Relaxed structures: Re(0001) on Mo-ended MoC(0001) (tungsten carbide structure)

The metal film is strained to fit the substrate, and the learned potential PET-MAD placed it. DFT then relaxed the substrate's upper half and the film's two nearest planes, with the rest of the film rigid.

The substrate's slab alone (36 C and 36 Mo atoms), relaxed in r2SCAN+rVV10:
72
Lattice="8.7179 5.0333 0 -8.7179 5.0333 0 0 0 26.6888" pbc="T T F"
C -1.452 0.84 5.5
C 1.454 0.84 5.5
C -5.811 3.357 5.5
C -2.905 3.357 5.5
C 0.001 3.357 5.5
C 2.907 3.357 5.5
C 5.813 3.357 5.5
C -4.358 5.873 5.5
C -1.452 5.873 5.5
C 1.454 5.873 5.5
C 4.36 5.873 5.5
C 0.001 8.39 5.5
Mo 0 0.001 6.581
Mo -4.359 2.518 6.581
Mo -1.453 2.518 6.581
Mo 1.453 2.518 6.581
Mo 4.359 2.518 6.581
Mo -5.812 5.034 6.581
Mo -2.906 5.034 6.581
Mo 0 5.034 6.581
Mo 2.906 5.034 6.581
Mo 5.812 5.034 6.581
Mo -1.453 7.551 6.581
Mo 1.453 7.551 6.581
C -1.453 0.839 8.069
C 1.453 0.839 8.069
C -5.812 3.355 8.069
C -2.906 3.356 8.069
C 0 3.356 8.069
C 2.906 3.356 8.069
C 5.812 3.355 8.069
C -4.359 5.872 8.069
C -1.453 5.872 8.069
C 1.453 5.872 8.069
C 4.359 5.872 8.069
C 0 8.389 8.069
Mo 0 0 9.436
Mo -4.359 2.517 9.436
Mo -1.453 2.517 9.436
Mo 1.453 2.517 9.436
Mo 4.359 2.517 9.436
Mo -5.812 5.034 9.436
Mo -2.906 5.034 9.436
Mo 0 5.034 9.436
Mo 2.906 5.034 9.436
Mo 5.812 5.034 9.436
Mo -1.453 7.55 9.436
Mo 1.453 7.55 9.436
C -1.453 0.839 10.896
C 1.453 0.839 10.896
C -5.812 3.356 10.896
C -2.906 3.356 10.896
C 0 3.356 10.896
C 2.906 3.356 10.896
C 5.812 3.356 10.896
C -4.359 5.872 10.896
C -1.453 5.872 10.896
C 1.453 5.872 10.896
C 4.359 5.872 10.896
C 0 8.389 10.896
Mo 0 0 12.219
Mo -4.359 2.517 12.219
Mo -1.453 2.517 12.219
Mo 1.453 2.517 12.219
Mo 4.359 2.517 12.219
Mo -5.812 5.034 12.219
Mo -2.906 5.034 12.219
Mo 0 5.034 12.219
Mo 2.906 5.034 12.219
Mo 5.812 5.034 12.219
Mo -1.453 7.55 12.219
Mo 1.453 7.55 12.219

The strained film alone (52 Re atoms), relaxed in r2SCAN+rVV10:
52
Lattice="8.7179 5.0333 0 -8.7179 5.0333 0 0 0 26.6888" pbc="T T F"
Re -0.022 0.822 14.659
Re -2.705 1.597 14.659
Re 1.989 2.758 14.659
Re -0.693 3.533 14.659
Re 6.684 3.92 14.659
Re -3.375 4.307 14.659
Re 4.001 4.694 14.659
Re -6.058 5.081 14.659
Re 1.319 5.468 14.659
Re -1.364 6.243 14.659
Re -4.046 7.017 14.659
Re 3.33 7.404 14.659
Re 0.648 8.179 14.659
Re 0.427 2.373 16.721
Re -2.256 3.147 16.721
Re 5.121 3.534 16.721
Re -4.938 3.921 16.721
Re 2.439 4.308 16.721
Re -7.62 4.696 16.721
Re -0.244 5.083 16.721
Re 7.133 5.47 16.721
Re -2.926 5.857 16.721
Re 4.45 6.244 16.721
Re -5.609 6.631 16.721
Re 1.768 7.019 16.721
Re -0.914 7.793 16.721
Re -0.019 0.825 18.993
Re -2.702 1.6 18.993
Re 1.993 2.761 18.993
Re -0.69 3.535 18.993
Re 6.687 3.923 18.993
Re -3.372 4.31 18.993
Re 4.004 4.697 18.993
Re -6.055 5.084 18.993
Re 1.322 5.471 18.993
Re -1.36 6.246 18.993
Re -4.043 7.02 18.993
Re 3.334 7.407 18.993
Re 0.651 8.182 18.993
Re 0.428 2.374 21.218
Re -2.255 3.148 21.218
Re 5.122 3.536 21.218
Re -4.937 3.923 21.218
Re 2.44 4.31 21.218
Re -7.619 4.697 21.218
Re -0.243 5.084 21.218
Re 7.134 5.471 21.218
Re -2.925 5.859 21.218
Re 4.451 6.246 21.218
Re -5.608 6.633 21.218
Re 1.769 7.02 21.218
Re -0.913 7.794 21.218
